Relaxed surfaces of PbCaTe2 (R-3m)

Miller indices refer to the conventional cell with roughly a = 4.5 Å, c = 22.2 Å. A slab's termination, or an adsorbate's site, needn't be the most stable one. Unless it was free, the lattice is the bulk crystal's, which may come from another functional.

A (10-14) slab (5 Ca, 5 Pb and 10 Te atoms), relaxed in r2SCAN+rVV10:
20
Lattice="4.5402 0 0 0 9.1334 0 0 0 27.9656" pbc="T T F"
Te 0 0.013 7.537
Te 0 4.729 7.496
Pb 2.27 2.324 7.682
Ca 2.27 6.939 7.691
Pb 0 4.68 10.642
Ca 0 0.063 10.71
Te 2.27 2.302 10.741
Te 2.27 6.959 10.774
Te 0 0.089 13.912
Ca 2.27 2.31 13.983
Pb 2.27 6.876 13.983
Te 0 4.531 14.054
Te 2.27 2.318 17.224
Te 2.27 6.794 17.192
Ca 0 4.557 17.256
Pb 0 9.073 17.323
Pb 2.27 2.295 20.284
Ca 2.27 6.814 20.274
Te 0 4.606 20.428
Te 0 9.024 20.47

A (10-17) slab (12 Ca, 12 Pb and 24 Te atoms), relaxed in r2SCAN+rVV10:
48
Lattice="9.0805 0 0 -2.2701 11.8367 0 0 0 29.9263" pbc="T T F"
Pb 6.794 11.407 7.759
Te -0.034 9.538 8.167
Te 4.584 9.486 8.164
Ca 2.247 7.508 8.896
Ca 6.839 7.482 8.908
Te 0.024 5.299 9.305
Te 4.524 5.317 9.332
Pb 2.347 3.145 10.152
Pb 6.727 3.129 10.16
Te -0.009 0.807 10.593
Te 4.547 0.863 10.62
Ca 0.036 10.53 11.167
Ca 4.503 10.515 11.155
Te 2.271 8.342 11.85
Te 6.81 8.358 11.874
Pb -0.006 6.121 12.357
Pb 4.55 6.154 12.419
Te 2.259 3.835 13.14
Te 6.822 3.838 13.139
Ca 4.542 1.643 13.645
Ca -0.001 1.639 13.701
Te -0.004 11.369 14.271
Te 4.545 11.364 14.269
Pb 2.256 9.137 14.975
Pb 6.825 9.148 14.951
Te 0.004 6.917 15.655
Te 4.536 6.922 15.657
Ca 2.271 4.81 16.225
Ca 6.808 4.807 16.282
Te 0.011 2.614 16.786
Te 4.528 2.611 16.787
Pb 6.801 0.295 17.507
Pb 2.276 0.329 17.569
Te 2.27 9.928 18.052
Te 6.81 9.944 18.076
Ca -0.036 7.756 18.759
Ca 4.577 7.771 18.772
Te 2.279 5.642 19.333
Te 6.803 5.586 19.306
Pb -0.076 3.304 19.774
Pb 4.624 3.321 19.766
Te 6.827 1.132 20.594
Te 2.247 1.151 20.621
Ca 2.241 10.804 21.018
Ca 6.834 10.778 21.03
Te 0.034 8.748 21.759
Te 4.496 8.8 21.763
Pb 2.286 6.879 22.167

A (0001) slab (4 Ca, 4 Pb and 8 Te atoms), relaxed in r2SCAN+rVV10:
16
Lattice="4.5402 0 0 0 7.8639 0 0 0 29.9778" pbc="T T F"
Pb 0 0.16 7.956
Te 0 2.642 9.442
Te 2.27 6.562 9.396
Ca 2.27 1.355 11.204
Ca 0 5.202 11.29
Te 0 7.846 13.046
Te 2.27 3.945 13.073
Pb 0 2.6 15.028
Pb 2.27 6.575 14.95
Te 2.27 1.329 16.932
Te 0 5.23 16.905
Ca 2.27 3.972 18.688
Ca 0 7.82 18.774
Te 2.27 6.532 20.536
Te 0 2.613 20.582
Pb 2.27 1.15 22.022

A (10-11) slab (8 Ca, 8 Pb and 16 Te atoms), relaxed in r2SCAN+rVV10:
32
Lattice="7.925 0 0 2.6011 8.7 0 0 0 30.5118" pbc="T T F"
Pb 3.01 8.613 7.779
Te 2.824 1.485 8.48
Te 4.058 5.92 8.459
Ca 5.232 3.235 9.585
Ca 6.506 7.477 9.604
Te 6.59 0.42 10.288
Te 7.854 4.746 10.368
Pb 1.385 2.029 11.282
Pb 2.629 6.243 11.296
Te 3.996 3.536 12.366
Te 5.294 7.907 12.39
Ca 6.623 5.146 13.296
Ca 5.292 0.771 13.363
Te 7.84 2.386 14.288
Te 9.153 6.75 14.312
Pb 3.913 8.31 15.223
Pb 2.59 3.962 15.289
Te 3.987 1.186 16.224
Te 5.275 5.522 16.199
Ca 6.535 2.801 17.149
Ca 7.805 7.126 17.216
Te 7.83 0.036 18.146
Te 9.134 4.365 18.121
Pb 2.517 1.543 19.23
Pb 3.874 6.029 19.216
Te 6.574 7.526 20.144
Te 5.237 3.152 20.224
Ca 6.594 0.337 20.927
Ca 7.922 4.795 20.908
Te 1.078 2.088 22.032
Te 2.444 6.352 22.053
Pb 3.493 3.66 22.732
